Relaxed crystal structures

Mn2Te3O8 (C2/c), relaxed in r2SCAN+U:
{"group": "C2/c", "cell": {"a": 12.937, "b": 5.41, "c": 11.915, "beta": 97.96}, "sites": [["Mn", "8f", 0.2293, 0.199, 0.3512], ["Te", "4e", 0, 0.8604, 0.25], ["Te", "8f", 0.1378, 0.1877, 0.0573], ["O", "8f", 0.0763, 0.0754, 0.3528], ["O", "8f", 0.1157, 0.1131, 0.6416], ["O", "8f", 0.1968, 0.3598, 0.1874], ["O", "8f", 0.239, 0.4849, 0.9722]]}

Sr7Mn7O19 (P2/m), relaxed in r2SCAN+U:
{"group": "P2/m", "cell": {"a": 8.609, "b": 3.809, "c": 12.149, "beta": 98.28}, "sites": [["Sr", "1f", 0, 0.5, 0.5], ["Sr", "2n", 0.145, 0.5, 0.2159], ["Sr", "2n", 0.5744, 0.5, 0.3421], ["Sr", "2n", 0.7332, 0.5, 0.0754], ["Mn", "1a", 0, 0, 0], ["Mn", "2m", 0.4271, 0, 0.1405], ["Mn", "2m", 0.8575, 0, 0.285], ["Mn", "2m", 0.2853, 0, 0.4321], ["O", "2m", 0.2169, 0, 0.063], ["O", "2m", 0.6431, 0, 0.1942], ["O", "2m", 0.0596, 0, 0.3635], ["O", "2m", 0.9446, 0, 0.1456], ["O", "2m", 0.3644, 0, 0.296], ["O", "2m", 0.7617, 0, 0.4158], ["O", "1b", 0, 0.5, 0], ["O", "2n", 0.4343, 0.5, 0.1225], ["O", "2n", 0.858, 0.5, 0.2833], ["O", "2n", 0.3137, 0.5, 0.4428]]}

Mn2TeO6 (P21/c), relaxed in r2SCAN+U:
{"group": "P2_1/c", "cell": {"a": 4.577, "b": 4.572, "c": 10.097, "beta": 113.49}, "sites": [["Mn", "4e", 0.3313, 0.0162, 0.334], ["Te", "2a", 0, 0, 0], ["O", "4e", 0.0464, 0.7064, 0.3443], ["O", "4e", 0.2912, 0.2024, 0.4939], ["O", "4e", 0.352, 0.6783, 0.664]]}
